Relaxed surfaces of Ti3Sn2O10 (Cmm2)

Miller indices refer to the conventional cell with roughly a = 6.7 Å, b = 6.7 Å, c = 15.4 Å. A slab's termination, or an adsorbate's site, needn't be the most stable one. Unless it was free, the lattice is the bulk crystal's, which may come from another functional.

A (100) slab (80 O, 16 Sn and 24 Ti atoms), relaxed in r2SCAN:
120
Lattice="6.5793 0 0 0 15.2432 0 0 0 27.2245" pbc="T T F"
O 0 0.024 7.234
O 0 3.231 7.194
O 0 6.136 7.214
O 0 9.274 7.188
O 0 12.41 7.23
Ti 0 4.673 8.223
Ti 0 13.839 8.265
Sn 0 1.637 8.427
Sn 0 7.734 8.396
Sn 0 10.8 8.411
O 2.075 1.558 8.468
O 4.504 1.558 8.468
O 2.045 4.778 8.468
O 4.535 4.778 8.468
O 2.095 7.766 8.541
O 4.485 7.766 8.541
O 2.095 10.794 8.541
O 4.484 10.794 8.541
O 2.06 13.807 8.537
O 4.519 13.807 8.537
Sn 3.29 3.184 8.764
Ti 3.29 9.279 8.845
Ti 3.29 0.002 8.853
Ti 3.29 6.25 8.86
Ti 3.29 12.318 8.871
O 0 3.19 9.783
O 0 0.075 9.887
O 0 6.242 9.878
O 0 9.275 9.921
O 0 12.312 9.885
O 3.29 0.046 10.638
O 3.29 6.207 10.648
O 3.29 3.205 10.748
O 3.29 9.272 10.654
O 3.29 12.332 10.653
Ti 0 0.013 11.692
Ti 0 6.236 11.679
Ti 0 12.32 11.692
Sn 0 3.185 11.785
Ti 0 9.272 11.785
O 1.266 1.555 11.947
O 5.314 1.555 11.947
O 1.325 4.782 11.893
O 5.254 4.782 11.893
O 1.246 7.757 11.914
O 5.333 7.757 11.914
O 1.246 10.806 11.919
O 5.333 10.806 11.919
O 1.292 13.813 11.881
O 5.288 13.813 11.881
Sn 3.29 1.62 12.041
Ti 3.29 4.7 12.15
Sn 3.29 7.717 12.091
Sn 3.29 10.82 12.087
Ti 3.29 13.84 12.178
O 3.29 0.009 13.297
O 3.29 3.236 13.326
O 3.29 6.128 13.314
O 3.29 12.414 13.319
O 3.29 9.273 13.356
O 0 0.009 13.928
O 0 3.236 13.899
O 0 6.128 13.911
O 0 9.273 13.869
O 0 12.414 13.905
Ti 0 13.84 15.047
Ti 0 4.7 15.075
Sn 0 7.717 15.133
Sn 0 10.82 15.137
Sn 0 1.62 15.183
O 2.024 1.555 15.278
O 4.555 1.555 15.278
O 1.965 4.782 15.332
O 4.615 4.782 15.332
O 2.043 7.757 15.31
O 4.536 7.757 15.31
O 2.043 10.806 15.305
O 4.536 10.806 15.305
O 1.998 13.813 15.344
O 4.581 13.813 15.344
Sn 3.29 3.185 15.439
Ti 3.29 9.272 15.44
Ti 3.29 0.013 15.533
Ti 3.29 6.236 15.546
Ti 3.29 12.32 15.533
O 0 3.205 16.476
O 0 0.046 16.587
O 0 6.207 16.577
O 0 9.272 16.57
O 0 12.332 16.572
O 3.29 0.075 17.337
O 3.29 6.242 17.347
O 3.29 9.275 17.304
O 3.29 12.312 17.339
O 3.29 3.19 17.441
Ti 0 0.002 18.372
Ti 0 6.25 18.364
Ti 0 9.279 18.379
Ti 0 12.318 18.353
Sn 0 3.184 18.461
O 1.195 7.766 18.684
O 5.384 7.766 18.684
O 1.195 10.794 18.683
O 5.385 10.794 18.683
O 1.229 13.807 18.688
O 5.35 13.807 18.688
O 1.214 1.558 18.756
Sn 3.29 1.637 18.797
O 5.365 1.558 18.756
O 1.245 4.778 18.756
O 5.334 4.778 18.756
Sn 3.29 7.734 18.829
Sn 3.29 10.8 18.814
Ti 3.29 4.673 19.002
Ti 3.29 13.839 18.959
O 3.29 0.024 19.99
O 3.29 3.231 20.03
O 3.29 6.136 20.01
O 3.29 9.274 20.037
O 3.29 12.41 19.994
